Relaxed structures: I-42m Cu2CdSnTe4(101) on Fm-3m ZrO2(111)

2 cells of Cu2CdSnTe4(101) on 8 of ZrO2(111), with [010] along [1-21]; the film is strained by +3.9% and +0.1% in the plane and −1.7% along its normal. The learned potential PET-MAD placed the film on the substrate, for up to three pairs of terminations. DFT then relaxed up to 6 Å on each side of the interface, with the rest of the substrate held and the rest of the film rigid, and the same atoms of each slab alone.

The strained slab of I-42m Cu2CdSnTe4(101) alone (8 Cd, 16 Cu, 8 Sn and 32 Te atoms), relaxed in r2SCAN+rVV10:
64
Lattice="0 6.2226 0 -14.3704 0 0 0 0 34.56" pbc="T T F"
Te -5.761 2.821 6.932
Te -12.947 5.932 6.931
Te -10.439 2.746 7.896
Te -3.253 5.857 7.896
Sn -0.734 0.78 8.034
Sn -7.92 3.891 8.035
Cu -5.119 1.161 8.82
Cu -12.305 4.272 8.82
Te -0.012 2.886 9.654
Te -7.197 5.998 9.654
Cd -9.622 1.234 10.181
Cd -2.437 4.345 10.181
Te -4.71 2.763 10.812
Te -11.895 5.875 10.812
Cu -13.845 1.218 11.565
Cu -6.66 4.33 11.564
Te -8.621 2.801 12.353
Te -1.435 5.912 12.353
Sn -3.767 1.197 12.935
Sn -10.952 4.309 12.935
Te -13.287 2.819 13.53
Te -6.102 5.93 13.53
Cu -8.095 1.195 14.305
Cu -0.909 4.307 14.305
Te -2.869 2.774 15.07
Te -10.054 5.885 15.07
Cd -12.406 1.18 15.662
Cd -5.221 4.291 15.662
Te -7.578 2.789 16.269
Te -0.393 5.9 16.269
Cu -2.356 1.196 17.046
Cu -9.541 4.308 17.046
Te -11.523 2.801 17.811
Te -4.338 5.912 17.811
Sn -6.67 1.197 18.392
Sn -13.855 4.309 18.392
Te -1.819 2.819 18.988
Te -9.005 5.93 18.988
Cu -10.998 1.195 19.762
Cu -3.812 4.307 19.762
Te -5.772 2.774 20.527
Te -12.957 5.885 20.527
Cd -0.939 1.18 21.12
Cd -8.124 4.291 21.12
Te -10.481 2.789 21.727
Te -3.296 5.9 21.727
Cu -5.259 1.196 22.503
Cu -12.444 4.308 22.503
Te -0.026 2.804 23.246
Te -7.211 5.915 23.246
Sn -9.529 1.179 23.835
Sn -2.344 4.291 23.835
Te -4.704 2.828 24.47
Te -11.889 5.939 24.47
Cu -13.77 1.405 25.333
Cu -6.585 4.517 25.333
Te -8.663 2.913 25.86
Te -1.478 6.024 25.86
Cd -4.252 0.615 26.179
Cd -11.437 3.727 26.179
Cu -7.518 0.967 26.834
Cu -0.333 4.078 26.834
Te -13.242 2.334 27.669
Te -6.057 5.445 27.669

The interface (8 Cd, 16 Cu, 112 O, 8 Sn, 32 Te and 56 Zr atoms), relaxed in r2SCAN+rVV10:
232
Lattice="0 6.2226 0 -14.3704 0 0 0 0 56" pbc="T T F"
O -14.367 2.074 7.183
O -10.775 2.074 7.183
O -7.182 2.074 7.183
O -3.59 2.074 7.183
O -12.571 5.186 7.183
O -8.979 5.186 7.183
O -5.386 5.186 7.183
O -1.793 5.186 7.183
Zr -12.576 3.103 7.977
Zr -8.983 3.103 7.977
Zr -5.391 3.103 7.977
Zr -1.798 3.103 7.977
Zr -10.779 6.214 7.977
Zr -7.187 6.214 7.977
Zr -3.594 6.214 7.977
Zr -0.002 6.214 7.977
O -12.572 1.035 8.717
O -8.979 1.035 8.717
O -5.387 1.035 8.717
O -1.794 1.035 8.717
O -14.368 4.146 8.717
O -10.776 4.146 8.717
O -7.183 4.146 8.717
O -3.591 4.146 8.717
O -12.573 3.109 10.124
O -8.981 3.109 10.124
O -5.388 3.109 10.124
O -1.796 3.109 10.124
O -10.777 6.221 10.124
O -7.184 6.221 10.124
O -3.592 6.221 10.124
O 0.001 6.221 10.124
Zr -12.579 1.035 10.87
Zr -8.986 1.035 10.87
Zr -5.393 1.035 10.87
Zr -1.801 1.035 10.87
Zr -10.782 4.146 10.87
Zr -7.19 4.146 10.87
Zr -3.597 4.146 10.87
Zr -0.004 4.146 10.87
O -10.777 2.072 11.599
O -7.184 2.072 11.599
O -3.592 2.072 11.599
O 0.001 2.072 11.599
O -12.573 5.184 11.599
O -8.981 5.184 11.599
O -5.388 5.184 11.599
O -1.796 5.184 11.599
O -12.574 1.037 13.069
O -8.982 1.037 13.069
O -5.389 1.037 13.069
O -1.796 1.037 13.069
O -10.778 4.148 13.069
O -7.185 4.148 13.069
O -3.593 4.148 13.069
O 0 4.148 13.069
Zr -10.778 2.074 13.802
Zr -7.185 2.074 13.802
Zr -3.593 2.074 13.802
Zr 0 2.074 13.802
Zr -12.574 5.186 13.802
Zr -8.982 5.186 13.802
Zr -5.389 5.186 13.802
Zr -1.796 5.186 13.802
O -10.778 0 14.536
O -7.185 0 14.536
O -3.593 0 14.536
O 0 0 14.536
O -12.574 3.111 14.536
O -8.982 3.111 14.536
O -5.389 3.111 14.536
O -1.796 3.111 14.536
O -10.778 2.074 16.002
O -7.185 2.074 16.002
O -3.593 2.074 16.002
O 0 2.074 16.002
O -12.574 5.186 16.002
O -8.982 5.186 16.002
O -5.389 5.186 16.002
O -1.796 5.186 16.002
Zr -10.778 0 16.736
Zr -7.185 0 16.736
Zr -3.593 0 16.736
Zr 0 0 16.736
Zr -12.574 3.111 16.736
Zr -8.982 3.111 16.736
Zr -5.389 3.111 16.736
Zr -1.796 3.111 16.736
O -12.574 1.037 17.469
O -8.982 1.037 17.469
O -5.389 1.037 17.469
O -1.796 1.037 17.469
O -10.778 4.148 17.469
O -7.185 4.148 17.469
O -3.593 4.148 17.469
O 0 4.148 17.469
O -10.778 0 18.936
O -7.185 0 18.936
O -3.593 0 18.936
O 0 0 18.936
O -12.574 3.111 18.936
O -8.982 3.111 18.936
O -5.389 3.111 18.936
O -1.796 3.111 18.936
Zr -12.574 1.037 19.669
Zr -8.982 1.037 19.669
Zr -5.389 1.037 19.669
Zr -1.796 1.037 19.669
Zr -10.778 4.148 19.669
Zr -7.185 4.148 19.669
Zr -3.593 4.148 19.669
Zr 0 4.148 19.669
O -10.778 2.074 20.402
O -7.185 2.074 20.402
O -3.593 2.074 20.402
O 0 2.074 20.402
O -12.574 5.186 20.402
O -8.982 5.186 20.402
O -5.389 5.186 20.402
O -1.796 5.186 20.402
O -5.409 0.955 21.832
O -8.97 1.024 21.895
O -1.788 1.003 21.868
O -12.577 1.06 21.859
O -10.759 4.124 21.868
O -0.004 4.14 21.893
O -7.229 4.221 21.912
O -3.567 4.243 21.883
Zr -10.754 2.046 22.627
Zr -7.14 2.09 22.629
Zr -3.64 2.092 22.599
Zr -0.01 2.06 22.58
Zr -12.551 5.188 22.585
Zr -8.997 5.2 22.619
Zr -5.407 5.169 22.639
Zr -1.8 5.187 22.57
O -5.373 3.058 23.1
O -14.322 0.011 23.332
O -1.847 3.078 23.304
O -10.825 6.184 23.295
O -3.649 0.1 23.444
O -12.523 3.113 23.398
O -8.986 3.113 23.388
O -7.149 0.091 23.469
O -0.068 2.107 24.696
O -1.759 5.184 24.674
O -10.672 1.917 24.803
O -5.432 4.92 24.795
O -12.578 5.226 24.801
O -9.025 5.251 24.794
O -7.082 2.296 24.856
O -3.666 2.271 24.876
Zr -0.027 0.032 25.443
Zr -1.752 3.168 25.433
Zr -3.548 0.041 25.532
Zr -12.606 3.104 25.505
Zr -9.003 3.133 25.506
Zr -10.887 6.147 25.535
Zr -7.177 6.209 25.579
Zr -5.359 3.06 25.74
O -5.379 0.837 26.184
O -1.804 1.04 26.234
O -12.709 1.162 26.195
O -10.774 4.012 26.18
O -0.014 4.138 26.25
O -3.377 4.384 26.409
O -8.753 1.158 26.482
O -7.372 4.366 26.609
Cu -9.891 0.952 28.045
Cu -3.234 4.58 28.351
Te -11.817 5.671 28.544
Te -4.878 2.724 28.688
Cd -7.177 4.226 28.938
Cd -13.851 0.924 29.584
Te -9.467 2.82 29.788
Te -2.14 6.139 29.853
Cu -4.279 1.177 30.66
Cu -11.284 4.395 30.667
Te -6.259 5.85 31.179
Te -13.336 2.976 31.371
Sn -8.436 1.258 31.891
Sn -1.372 4.377 31.928
Te -3.689 2.868 32.515
Te -10.785 6.047 32.546
Cu -12.803 1.278 33.266
Cu -5.618 4.389 33.266
Te -7.578 2.857 34.031
Te -0.393 5.968 34.031
Cd -2.744 1.263 34.624
Cd -9.93 4.374 34.624
Te -12.287 2.872 35.23
Te -5.102 5.983 35.23
Cu -7.065 1.279 36.007
Cu -14.25 4.39 36.007
Te -1.862 2.884 36.772
Te -9.047 5.995 36.772
Sn -11.378 1.28 37.354
Sn -4.193 4.392 37.354
Te -6.528 2.902 37.949
Te -13.713 6.013 37.949
Cu -1.336 1.278 38.724
Cu -8.521 4.389 38.724
Te -10.481 2.857 39.489
Te -3.295 5.968 39.489
Cd -5.647 1.263 40.081
Cd -12.832 4.374 40.081
Te -0.819 2.872 40.688
Te -8.004 5.983 40.688
Cu -9.968 1.279 41.465
Cu -2.783 4.39 41.465
Te -4.764 2.884 42.23
Te -11.95 5.995 42.23
Sn -14.281 1.28 42.812
Sn -7.096 4.392 42.812
Te -9.431 2.902 43.407
Te -2.246 6.013 43.407
Cu -4.222 1.287 44.194
Cu -11.407 4.398 44.194
Te -13.347 2.831 44.945
Te -6.162 5.942 44.945
Cd -8.433 1.314 45.571
Cd -1.248 4.425 45.571
Te -3.663 2.964 46.104
Te -10.848 6.075 46.104
Cu -12.926 1.242 46.944
Cu -5.741 4.353 46.944
Sn -2.941 0.854 47.725
Sn -10.127 3.966 47.725
Te -7.627 2.813 47.878
Te -0.442 5.925 47.878
Te -12.278 2.896 48.852
Te -5.093 6.007 48.852

The strained slab of I-42m Cu2CdSnTe4(101) alone (8 Cd, 16 Cu, 8 Sn and 32 Te atoms), relaxed in r2SCAN+rVV10:
64
Lattice="0 6.2226 0 -14.3704 0 0 0 0 34.56" pbc="T T F"
Te -4.84 2.437 6.904
Te -12.025 5.548 6.903
Cu -10.576 1.077 7.732
Cu -3.39 4.189 7.731
Cd -13.823 0.729 8.37
Cd -6.64 3.84 8.369
Te -9.413 3.002 8.7
Te -2.227 6.114 8.7
Cu -4.303 1.499 9.229
Cu -11.489 4.612 9.229
Te -13.365 2.916 10.096
Te -6.18 6.027 10.096
Sn -8.549 1.259 10.734
Sn -1.364 4.37 10.734
Te -3.698 2.889 11.312
Te -10.883 6.001 11.312
Cu -12.824 1.289 12.075
Cu -5.639 4.4 12.075
Te -7.599 2.868 12.839
Te -0.414 5.979 12.839
Cd -2.765 1.273 13.432
Cd -9.951 4.385 13.432
Te -12.308 2.883 14.039
Te -5.123 5.994 14.039
Cu -7.086 1.29 14.816
Cu -14.271 4.401 14.816
Te -1.883 2.895 15.58
Te -9.068 6.006 15.58
Sn -11.399 1.291 16.162
Sn -4.214 4.402 16.162
Te -6.549 2.913 16.758
Te -13.734 6.024 16.758
Cu -1.357 1.289 17.532
Cu -8.542 4.4 17.532
Te -10.502 2.868 18.297
Te -3.316 5.979 18.297
Cd -5.668 1.273 18.89
Cd -12.853 4.385 18.89
Te -0.84 2.883 19.497
Te -8.025 5.994 19.497
Cu -9.989 1.29 20.273
Cu -2.804 4.401 20.273
Te -4.785 2.895 21.038
Te -11.971 6.006 21.038
Sn -14.302 1.291 21.62
Sn -7.117 4.402 21.62
Te -9.452 2.913 22.215
Te -2.267 6.024 22.215
Cu -4.243 1.298 23.003
Cu -11.428 4.409 23.003
Te -13.368 2.841 23.753
Te -6.183 5.953 23.753
Cd -8.454 1.325 24.38
Cd -1.269 4.436 24.38
Te -3.684 2.975 24.913
Te -10.869 6.086 24.913
Cu -12.947 1.252 25.752
Cu -5.762 4.364 25.752
Sn -2.962 0.865 26.533
Sn -10.148 3.976 26.533
Te -7.648 2.824 26.686
Te -0.463 5.936 26.686
Te -12.299 2.906 27.661
Te -5.114 6.018 27.661
